Relaxed point defects in Mn10AlSi9N20 (P1)

Each is one defect in a periodic cell, named by the atoms that it adds and removes. Nearby atoms may have rearranged, and its site needn't be the most stable one. Unless it was free, the lattice is the bulk crystal's, which may come from another functional.

One N vacancy (Al2Mn20N39Si18), relaxed in r2SCAN:
79
Lattice="0.0031 -0.0003 -8.2167 0.008 -10.1505 -8.2172 -10.1541 0.0046 -8.2128" pbc="T T T"
Mn -10.137 -10.128 -20.557
Si -7.071 -9.116 -20.532
N -8.344 -9.766 -19.526
N -5.802 -8.515 -19.486
N -9.906 -6.455 -19.533
Mn -9.13 -8.115 -18.495
Si -6.073 -7.105 -18.494
Si -10.141 -5.055 -18.509
N -3.408 -9.368 -17.462
N -7.471 -7.348 -17.471
N -4.691 -6.839 -17.461
N -8.731 -4.793 -17.512
Si -8.123 -6.058 -16.471
Al -10.112 -10.135 -16.45
Mn -7.172 -9.131 -16.415
Si -4.057 -8.109 -16.442
Mn -9.137 -3.031 -16.442
N -9.401 -6.668 -15.494
N -5.341 -8.752 -15.436
N -2.798 -7.471 -15.414
N -6.856 -5.424 -15.437
N -7.361 -2.629 -15.396
Si -5.076 -10.137 -14.398
Mn -2.02 -9.129 -14.395
Al -9.114 -8.131 -14.384
Mn -6.093 -7.087 -14.402
Si -3.038 -6.075 -14.393
Mn -10.144 -5.084 -14.402
Si -7.107 -4.045 -14.395
Mn -8.157 -0.934 -14.422
N -3.688 -9.896 -13.365
N -4.434 -6.321 -13.372
N -1.648 -5.83 -13.366
N -8.494 -4.306 -13.366
N -5.708 -3.807 -13.372
N -9.759 -1.766 -13.364
N -6.484 -0.233 -13.381
N -0.447 -8.401 -13.313
N -7.651 -7.819 -13.286
Mn -6.061 -2.016 -12.359
Mn -4.065 -8.107 -12.349
Si -1.035 -7.107 -12.332
Mn -8.116 -6.088 -12.332
Si -5.072 -5.067 -12.34
Mn -2.026 -4.065 -12.319
Si -9.117 -3.033 -12.345
N -7.826 -2.4 -11.352
N -2.323 -7.701 -11.307
N -6.329 -5.715 -11.312
N -3.82 -4.421 -11.302
N -0.233 -3.665 -11.324
N -4.307 -1.636 -11.301
Si -2.026 -9.09 -10.285
Mn -3.044 -6.063 -10.266
Mn -7.084 -4.042 -10.304
Si -4.058 -3.026 -10.273
Mn -1.002 -2.014 -10.295
Si -8.11 -1.026 -10.304
Mn -5.059 -0.004 -10.252
N -0.637 -8.785 -9.309
N -1.378 -5.296 -9.261
N -2.658 -2.778 -9.257
N -9.494 -1.341 -9.334
N -5.454 -3.268 -9.246
N -6.74 -0.742 -9.236
Mn -1.006 -7.091 -8.225
Mn -5.072 -5.057 -8.228
Si -2.018 -4.041 -8.227
Si -6.096 -2.01 -8.216
Mn -3.021 -0.992 -8.211
N -3.287 -4.682 -7.207
N -0.764 -3.413 -7.187
N -4.825 -1.381 -7.199
N -1.306 -0.634 -7.124
Mn -4.052 -3.031 -6.169
Si -1.026 -2.024 -6.151
N -2.408 -2.289 -5.106
Si -3.045 -0.999 -4.111
N -1.786 -0.351 -3.087
